Relaxed structures: CaSiN2

In CaSiN2, one N atom in 16 (site 2 of 2) was replaced by S, Ge or As. All runs used one cell of 32 atoms, in which the atoms and the lattice relaxed.

S substituting for N (site 2 of 2) in CaSiN2 (Pna21), 1 in 16, relaxed in r2SCAN:
32
Lattice="-5.489 0.0627 5.2357 5.5288 -0.0439 5.2772 -0.0524 7.2029 5.2698" pbc="T T T"
S 0.65 1.123 2.247
Si -0.583 2.869 2.728
N -0.084 3.164 4.339
N -2.841 0.559 4.435
N 2.875 0.551 4.523
N -0.79 5.873 5.073
Ca 0.561 0.901 5.164
Ca -2.33 2.778 5.212
Ca 3.337 2.802 5.313
Si 0.322 4.546 5.342
N 0.146 4.082 6.986
N -1.967 2.398 7.649
N 0.701 1.265 7.673
N 3.31 2.38 7.764
Si -0.261 2.722 7.937
Ca -3.438 4.343 7.906
Ca 2.226 4.55 7.873
Ca -0.747 6.066 7.859
Si 2.403 0.885 8.026
Si -2.668 0.891 8.062
N -0.031 3.164 9.596
Ca 0.333 0.812 10.148
N 2.014 4.911 10.308
N -3.449 4.973 10.322
N -0.702 5.983 10.272
Si 0.315 4.563 10.544
Si -2.415 6.371 10.624
Si 3.059 6.263 10.686
N -0.046 4.118 12.195
N -2.457 6.735 12.35
N 2.674 6.633 12.367
Ca -0.309 6.278 12.982

S substituting for N (site 2 of 2) in CaSiN2 (Pna21), 1 in 16, relaxed in PBEsol:
32
Lattice="-5.4794 0.0604 5.2189 5.5211 -0.0411 5.2623 -0.0481 7.1925 5.2542" pbc="T T T"
S 0.648 1.114 2.233
Si -0.581 2.858 2.724
N -0.085 3.138 4.346
N -2.841 0.568 4.429
N 2.867 0.57 4.526
N -0.774 5.875 5.04
Ca 0.563 0.901 5.144
Ca -2.329 2.769 5.193
Ca 3.336 2.8 5.3
Si 0.328 4.541 5.325
N 0.152 4.101 6.982
N 0.689 1.255 7.634
N -1.976 2.412 7.613
N 3.296 2.385 7.733
Ca 2.229 4.546 7.849
Ca -0.742 6.069 7.837
Si -0.263 2.72 7.911
Ca -3.427 4.34 7.882
Si -2.663 0.895 8.04
Si 2.394 0.882 7.998
N -0.03 3.139 9.582
Ca 0.335 0.811 10.112
N -0.686 5.985 10.235
N 2.028 4.892 10.263
N -3.427 4.95 10.282
Si 0.324 4.555 10.511
Si -2.404 6.359 10.592
Si 3.063 6.254 10.652
N -0.032 4.122 12.171
N 2.671 6.603 12.341
N -2.451 6.713 12.322
Ca -0.308 6.271 12.938

Ge substituting for N (site 2 of 2) in CaSiN2 (Pna21), 1 in 16, spin-polarized, relaxed in r2SCAN:
32
Lattice="-5.6122 0.0576 5.2945 5.6837 -0.067 5.3666 -0.0522 6.998 5.3266" pbc="T T T"
Ge 0.623 0.76 2.429
Si -0.639 2.706 2.679
N -0.016 3.052 4.273
N -2.936 0.621 4.508
N 3.144 0.588 4.576
N -0.842 5.618 5.111
Ca -2.248 2.797 5.228
Ca 0.726 0.781 5.321
Si 0.386 4.387 5.354
N 0.3 3.841 6.956
N -1.919 2.402 7.703
N 0.743 1.132 7.863
N 3.334 2.404 7.892
Si -0.2 2.602 8.002
Ca -3.687 4.015 7.983
Ca 2.162 4.557 8.064
Ca -0.989 5.511 8.085
Si -2.724 0.928 8.155
Si 2.489 0.869 8.174
N -0.022 3.171 9.625
Ca 0.381 0.807 10.322
N -3.53 4.879 10.322
N -0.746 5.837 10.435
N 2.044 4.831 10.49
Ca -2.125 2.915 10.747
Si 0.338 4.474 10.686
Si -2.457 6.248 10.753
Si 3.209 6.106 10.851
N -0.083 3.955 12.283
N 2.829 6.479 12.519
N -2.431 6.565 12.47
Ca -0.402 6.034 13.247

Ge substituting for N (site 2 of 2) in CaSiN2 (Pna21), 1 in 16, spin-polarized, relaxed in PBEsol:
32
Lattice="-5.6072 0.05 5.2915 5.6842 -0.0678 5.3695 -0.0457 6.9482 5.3209" pbc="T T T"
Ge 0.61 0.693 2.43
Si -0.636 2.66 2.671
N 0.007 3.006 4.262
N -2.943 0.636 4.522
N 3.149 0.614 4.599
N -0.822 5.59 5.061
Ca -2.219 2.789 5.222
Ca 0.747 0.787 5.314
Si 0.404 4.361 5.333
N 0.301 3.819 6.939
N -1.927 2.391 7.678
N 0.741 1.1 7.857
N 3.326 2.398 7.891
Si -0.204 2.572 7.983
Ca -3.692 3.968 7.98
Ca 2.14 4.521 8.078
Ca -1.002 5.427 8.128
Si -2.734 0.925 8.168
Si 2.493 0.855 8.179
N -0.03 3.162 9.603
Ca 0.388 0.813 10.316
N -3.501 4.829 10.295
N 2.067 4.788 10.482
N -0.726 5.82 10.457
Si 0.358 4.445 10.684
Ca -2.103 2.905 10.763
Si -2.452 6.207 10.756
Si 3.234 6.066 10.852
N -0.066 3.904 12.273
N 2.858 6.407 12.531
N -2.447 6.496 12.481
Ca -0.414 5.978 13.223

As substituting for N (site 2 of 2) in CaSiN2 (Pna21), 1 in 16, relaxed in r2SCAN:
32
Lattice="-5.517 0.0961 5.2571 5.5744 -0.0361 5.3159 -0.0619 7.2173 5.3284" pbc="T T T"
As 0.63 1.029 2.253
Si -0.599 2.863 2.789
N -2.866 0.571 4.424
N -0.108 3.181 4.42
N 2.991 0.571 4.513
N -0.823 5.849 5.125
Ca 0.599 0.875 5.168
Ca -2.386 2.772 5.243
Ca 3.362 2.847 5.414
Si 0.32 4.555 5.412
N 0.242 4.129 7.069
N 0.726 1.307 7.734
N -1.916 2.473 7.682
N 3.305 2.46 7.836
Si -0.215 2.777 8.001
Ca -3.519 4.275 7.951
Ca 2.273 4.662 7.989
Ca -0.868 5.973 7.981
Si 2.436 0.937 8.064
Si -2.672 0.958 8.061
N -0.037 3.205 9.681
Ca 0.324 0.824 10.163
N -3.479 5.033 10.336
N 2.015 4.947 10.422
N -0.715 6.002 10.351
Si 0.307 4.599 10.646
Si -2.421 6.422 10.692
Si 3.089 6.298 10.766
N -0.081 4.195 12.307
N 2.682 6.71 12.428
N -2.373 6.812 12.403
Ca -0.283 6.338 13.09

As substituting for N (site 2 of 2) in CaSiN2 (Pna21), 1 in 16, relaxed in PBEsol:
32
Lattice="-5.5105 0.0947 5.2472 5.5709 -0.0333 5.3091 -0.0579 7.1956 5.3209" pbc="T T T"
As 0.622 1.004 2.244
Si -0.598 2.844 2.787
N -2.87 0.583 4.426
N -0.102 3.152 4.424
N 2.988 0.593 4.522
N -0.807 5.844 5.088
Ca 0.609 0.876 5.155
Ca -2.373 2.765 5.233
Ca 3.367 2.845 5.415
Si 0.331 4.545 5.398
N 0.248 4.137 7.064
N 0.717 1.293 7.711
N -1.924 2.48 7.652
N 3.292 2.466 7.819
Ca -3.518 4.259 7.94
Si 2.432 0.933 8.05
Si -0.218 2.77 7.982
Ca 2.268 4.65 7.984
Ca -0.871 5.947 7.989
Si -2.672 0.962 8.051
N -0.041 3.188 9.67
Ca 0.331 0.831 10.142
N -3.457 5.004 10.307
N -0.697 6.002 10.342
N 2.031 4.922 10.396
Si 0.319 4.587 10.631
Si 3.1 6.282 10.748
Si -2.413 6.403 10.679
N -0.068 4.187 12.295
N 2.688 6.672 12.42
N -2.373 6.778 12.396
Ca -0.288 6.319 13.064
